Relaxed structures: P63/mmc Tc(0001) on P63mc InN(0001)A

7 cells of Tc(0001) on 4 of InN(0001)A, with [1-540] along [11-20]; the film is strained by −2.1% and −2.1% in the plane and +1.5% along its normal. The learned potential PET-MAD placed the film on the substrate, for up to three pairs of terminations. DFT then relaxed up to 6 Å on each side of the interface, with the rest of the substrate held and the rest of the film rigid, and the same atoms of each slab alone.

The interface (In32N32Tc42), relaxed in r2SCAN+rVV10:
106
Lattice="7.0808 0 0 -3.5404 6.1322 0 0 0 48" pbc="T T F"
N 3.545 2.076 6.838
N -1.799 5.09 6.841
N 1.802 5.083 6.845
In 3.544 4.084 7.421
In 1.969 0.907 7.458
In 5.117 0.903 7.456
In -0.001 4.304 7.457
N 1.759 1.03 9.614
N 5.324 1.029 9.612
N 0 4.071 9.614
N 3.54 4.085 9.642
In 0 2.042 10.311
In 3.541 2.064 10.294
In -1.789 5.098 10.293
In 1.789 5.098 10.292
N 0 2.044 12.46
N 3.54 2.044 12.46
N -1.77 5.11 12.46
N 1.77 5.11 12.46
In 1.77 1.022 13.154
In 5.311 1.022 13.154
In 0 4.088 13.154
In 3.54 4.088 13.154
N 1.77 1.022 15.322
N 5.311 1.022 15.322
N 0 4.088 15.322
N 3.54 4.088 15.322
In 0 2.044 16.016
In 3.54 2.044 16.016
In -1.77 5.11 16.016
In 1.77 5.11 16.016
N 0 2.044 18.183
N 3.54 2.044 18.183
N -1.77 5.11 18.183
N 1.77 5.11 18.183
In 1.77 1.022 18.878
In 5.311 1.022 18.878
In 0 4.088 18.878
In 3.54 4.088 18.878
N 1.77 1.022 21.045
N 5.311 1.022 21.045
N 0 4.088 21.045
N 3.54 4.088 21.045
In 0 2.044 21.739
In 3.54 2.044 21.739
In -1.77 5.11 21.739
In 1.77 5.11 21.739
N -0.001 2.04 23.91
N 3.54 2.045 23.893
N -1.773 5.112 23.91
N 1.773 5.112 23.91
In 1.78 1.028 24.594
In 5.299 1.027 24.594
In 0 4.088 24.572
In 3.54 4.077 24.593
N 1.797 1.027 26.756
N 5.291 1.043 26.758
N -0.002 4.087 26.751
N 3.529 4.064 26.756
In 0.015 2.037 27.456
In -1.785 5.098 27.455
In 1.764 5.127 27.459
In 3.539 2.046 27.585
N 0.008 0.007 29.096
Tc 0.009 4.086 30.119
Tc 4.033 0.593 30.25
Tc 2.059 2.346 30.245
Tc 4.564 3.185 30.246
Tc 2.504 4.926 30.247
Tc -0.511 1.507 30.256
Tc -1.972 5.827 30.252
Tc 2.548 0.885 32.334
Tc 5.052 1.75 32.337
Tc 0.517 2.64 32.32
Tc 3.051 3.487 32.33
Tc -1.49 4.368 32.325
Tc 1.01 5.243 32.319
Tc -3.53 6.127 32.357
Tc 4.06 0.582 34.636
Tc -0.485 1.469 34.642
Tc 2.041 2.343 34.638
Tc 4.573 3.213 34.638
Tc 2.542 4.968 34.64
Tc -2.005 5.835 34.641
Tc 0.017 4.09 34.659
Tc 0.016 0.001 36.785
Tc 2.544 0.877 36.785
Tc 5.073 1.753 36.785
Tc 0.521 2.629 36.785
Tc 3.05 3.505 36.785
Tc -1.502 4.381 36.785
Tc 1.027 5.257 36.785
Tc 4.064 0.589 39.015
Tc -0.488 1.465 39.015
Tc 2.041 2.341 39.015
Tc 4.57 3.217 39.015
Tc 0.018 4.093 39.015
Tc 2.547 4.969 39.015
Tc -2.005 5.845 39.015
Tc 0.018 0 41.162
Tc 2.547 0.876 41.162
Tc 5.076 1.752 41.162
Tc 0.524 2.628 41.162
Tc 3.053 3.504 41.162
Tc -1.499 4.38 41.162
Tc 1.029 5.256 41.162

The strained slab of P63/mmc Tc(0001) alone (Tc42), relaxed in r2SCAN+rVV10:
42
Lattice="7.0808 0 0 -3.5404 6.1322 0 0 0 24" pbc="T T F"
Tc 4.044 0.585 6.56
Tc -0.508 1.461 6.56
Tc 2.021 2.337 6.56
Tc 4.55 3.213 6.559
Tc -0.002 4.089 6.56
Tc 2.526 4.965 6.56
Tc -2.026 5.841 6.56
Tc -0.003 0.005 8.62
Tc 2.526 0.881 8.62
Tc 5.054 1.757 8.62
Tc 0.503 2.633 8.62
Tc 3.031 3.509 8.62
Tc -1.52 4.385 8.62
Tc 1.008 5.261 8.62
Tc 4.055 0.578 10.956
Tc -0.497 1.454 10.956
Tc 2.032 2.33 10.956
Tc 4.561 3.206 10.956
Tc 0.009 4.082 10.956
Tc 2.538 4.958 10.956
Tc -2.014 5.834 10.956
Tc 2.536 0.874 13.095
Tc 5.065 1.75 13.095
Tc 0.513 2.626 13.095
Tc 3.042 3.502 13.095
Tc -1.51 4.378 13.095
Tc 1.019 5.254 13.095
Tc -3.533 6.13 13.095
Tc 4.056 0.586 15.325
Tc -0.496 1.462 15.325
Tc 2.033 2.338 15.325
Tc 4.562 3.214 15.325
Tc 0.01 4.09 15.325
Tc 2.539 4.966 15.325
Tc -2.013 5.842 15.325
Tc 2.539 0.873 17.472
Tc 5.068 1.749 17.472
Tc 0.516 2.624 17.472
Tc 3.045 3.501 17.472
Tc -1.507 4.377 17.472
Tc 1.022 5.253 17.472
Tc -3.53 6.129 17.472

The interface (In32N32Tc42), relaxed in r2SCAN+rVV10:
106
Lattice="7.0808 0 0 -3.5404 6.1322 0 0 0 50.4" pbc="T T F"
In 5.3 1.017 7.095
N 5.31 1.019 9.287
N 1.77 1.018 9.501
N -0.001 4.084 9.496
N 3.542 4.084 9.501
In -1.77 5.106 9.908
In 0.01 2.048 9.963
In 3.529 2.047 9.967
In 1.77 5.094 9.965
N -0.009 2.038 12.164
N 3.55 2.038 12.167
N -1.771 5.11 12.15
N 1.77 5.12 12.166
In 1.77 1.017 12.784
In 5.311 1.021 12.815
In -0.004 4.089 12.784
In 3.545 4.089 12.784
N 1.77 1.022 14.972
N 5.311 1.022 14.972
N 0 4.088 14.972
N 3.54 4.088 14.972
In 0 2.044 15.666
In 3.54 2.044 15.666
In -1.77 5.11 15.666
In 1.77 5.11 15.666
N 0 2.044 17.834
N 3.54 2.044 17.834
N -1.77 5.11 17.834
N 1.77 5.11 17.834
In 1.77 1.022 18.528
In 5.311 1.022 18.528
In 0 4.088 18.528
In 3.54 4.088 18.528
N 1.77 1.022 20.695
N 5.311 1.022 20.695
N 0 4.088 20.695
N 3.54 4.088 20.695
In 0 2.044 21.39
In 3.54 2.044 21.39
In -1.77 5.11 21.39
In 1.77 5.11 21.39
N 0 2.044 23.557
N 3.54 2.044 23.557
N -1.77 5.11 23.557
N 1.77 5.11 23.557
In 1.77 1.022 24.251
In 5.311 1.022 24.251
In 0 4.088 24.251
In 3.54 4.088 24.251
N 3.603 4.023 26.387
N -0.071 4.119 26.409
N 5.329 0.953 26.505
N 1.749 1.167 26.462
In -1.821 5.213 26.999
In 1.801 4.984 27.058
In 3.591 2.032 27.19
In -0.068 2.123 27.164
N 1.801 3.883 28.906
N -1.916 5.509 29.095
N 3.93 1.379 29.606
N -0.471 2.25 29.65
In 1.673 1.505 29.785
In -0.021 4.67 29.842
In 3.446 4.62 30.069
Tc 4.038 1.305 31.366
Tc -0.528 2.198 31.43
Tc 1.527 0.433 32.433
Tc 2.068 3.103 32.385
Tc 4.613 3.82 32.411
Tc 2.439 5.863 32.409
Tc -0.068 4.822 32.498
Tc 0.021 0.787 34.437
Tc 2.608 1.582 34.447
Tc 5.081 2.399 34.38
Tc 0.491 3.293 34.469
Tc 3.013 4.254 34.484
Tc 0.991 6.003 34.515
Tc -1.546 5.081 34.603
Tc 1.534 0.425 36.717
Tc 2.032 3.04 36.698
Tc 4.554 3.893 36.718
Tc 0.036 4.796 36.725
Tc 2.553 5.686 36.723
Tc 4.055 1.299 36.828
Tc -0.503 2.178 36.828
Tc 0.008 0.704 38.917
Tc 2.537 1.58 38.917
Tc 5.066 2.456 38.917
Tc 0.514 3.332 38.917
Tc 3.043 4.208 38.917
Tc -1.509 5.084 38.917
Tc 1.019 5.96 38.917
Tc 1.527 0.416 41.146
Tc 4.056 1.292 41.146
Tc -0.496 2.168 41.146
Tc 2.033 3.044 41.146
Tc 4.562 3.92 41.146
Tc 0.01 4.796 41.146
Tc 2.539 5.672 41.146
Tc 0.01 0.703 43.294
Tc 2.539 1.579 43.294
Tc 5.068 2.454 43.294
Tc 0.516 3.331 43.294
Tc 3.045 4.207 43.294
Tc -1.507 5.083 43.294
Tc 1.022 5.959 43.294
